Relaxed structures: GaAs0.1875Sb0.8125/In0.5625Al0.4375As on In0.375Ga0.625As(001)

Each layer is strained to the substrate's lattice, and an alloy is one quasirandom cell.

Bulk GaAs0.1875Sb0.8125, strained in its (001) plane (GaAs0.1875Sb0.8125), relaxed in r2SCAN+rVV10:
{"group": "C2", "cell": {"a": 11.628, "b": 11.628, "c": 12.411, "beta": 90.0}, "sites": [["As", "2a", 0, 0.2446, 0], ["As", "4c", 0.0006, 0.0027, 0.7524], ["Ga", "4c", 0.1151, 0.1248, 0.8755], ["Ga", "4c", 0.1191, 0.1195, 0.3678], ["Ga", "4c", 0.1193, 0.8811, 0.1321], ["Ga", "4c", 0.1202, 0.3674, 0.1158], ["Ga", "4c", 0.1202, 0.8819, 0.6337], ["Ga", "4c", 0.1255, 0.6257, 0.877], ["Ga", "4c", 0.126, 0.3743, 0.6227], ["Ga", "4c", 0.1268, 0.6252, 0.3755], ["Sb", "2a", 0, 0.7548, 0], ["Sb", "2b", 0, 0.2456, 0.5], ["Sb", "2b", 0, 0.7547, 0.5], ["Sb", "4c", 0.0006, 0.4975, 0.2479], ["Sb", "4c", 0.2454, 0.0003, 0.4999], ["Sb", "4c", 0.2464, 0.9993, 0.0005], ["Sb", "4c", 0.2481, 0.2502, 0.2477], ["Sb", "4c", 0.2481, 0.2501, 0.7518]]}

A superlattice of the two layers (11 Al, 29 As, 24 Ga, 13 In and 19 Sb atoms), relaxed in r2SCAN:
96
Lattice="8.2222 0 0 0 8.2222 0 0 0 36.5727" pbc="T T T"
Ga 8.193 4.128 0.728
Ga 4.132 4.101 0.782
Ga 0.062 8.21 0.767
Ga 4.04 0.011 0.851
As 2.022 0.029 2.276
Sb 6.194 -0.001 2.337
Sb 2.029 4.092 2.299
Sb 6.187 4.099 2.388
Ga 2.046 6.269 3.731
Ga 1.971 1.966 3.833
Ga 6.168 6.188 3.917
Ga 6.277 2.017 3.974
As 0.055 2.002 5.408
Sb 4.081 2.013 5.403
Sb 0.053 6.192 5.407
Sb 4.053 6.21 5.406
Ga 0.032 4.005 6.846
Ga 4.097 4.109 6.932
Ga 0.088 0.076 6.962
Ga 4.007 0.004 7.052
As 2.028 0.016 8.49
Sb 6.18 0.016 8.494
Sb 2.039 4.094 8.495
Sb 6.196 4.098 8.487
Ga 2.048 1.955 9.985
Ga 2.037 6.266 9.967
Ga 6.169 2.042 10.102
Ga 6.185 6.185 10.082
Sb 0.04 2.008 11.638
Sb 4.067 2.016 11.615
Sb 0.041 6.22 11.642
Sb 4.072 6.208 11.626
Ga 0.031 4.112 13.148
Ga 4.078 4.094 13.159
Ga 0.092 0.006 13.314
Ga 4.015 0.024 13.288
Sb 6.175 4.072 14.713
As 2.063 0.034 14.798
Sb 6.154 0.029 14.79
Sb 2.045 4.098 14.773
Ga 2.084 6.265 16.232
Ga 1.997 1.981 16.339
Ga 6.127 6.141 16.272
Ga 6.248 2.068 16.411
As 0.027 2.018 17.817
Sb 8.22 6.198 17.764
Sb 4.103 2.109 17.917
Sb 4.103 6.104 17.883
In 0.005 4.048 19.466
In 8.193 0.055 19.56
Al 4.107 4.119 19.596
In 4.143 8.205 19.66
As 6.106 4.095 21.046
As 2.12 4.187 21.008
As 2.027 8.145 21.172
As 6.198 0.019 21.263
Al 2.047 6.114 22.523
Al 6.178 6.108 22.51
In 2.066 2.107 22.6
Al 6.16 2.118 22.551
As 8.218 6.046 23.909
As 4.118 6.056 23.885
As 8.101 2.166 24.042
As 4.238 2.157 24.051
In 4.15 8.171 25.446
Al 8.189 4.147 25.469
Al 4.146 4.155 25.451
In 8.178 8.18 25.467
As 2.063 4.122 26.776
As 6.161 4.234 26.893
As 2.069 0.004 26.99
As 6.147 8.118 27.109
In 2.083 2.131 28.487
In 6.146 2.125 28.483
In 2.081 6.106 28.492
Al 6.149 6.111 28.483
As 8.111 6.129 29.919
As 0.001 2.08 30.044
As 4.231 6.034 30.01
As 4.119 2.181 30.133
In 4.148 8.182 31.523
In 8.18 8.173 31.538
Al 4.158 4.149 31.587
In 8.171 4.15 31.608
As 2.16 4.246 33.005
As 2.059 8.099 33.069
As 6.056 4.121 33.178
As 6.156 8.217 33.195
Al 6.143 2.047 34.548
In 2.073 2.079 34.469
Al 2.085 6.152 34.535
Al 6.137 6.179 34.571
As 0.014 6.169 35.9
As 4.179 2.035 36.013
As 8.148 2.055 35.964
As 4.096 6.185 35.99
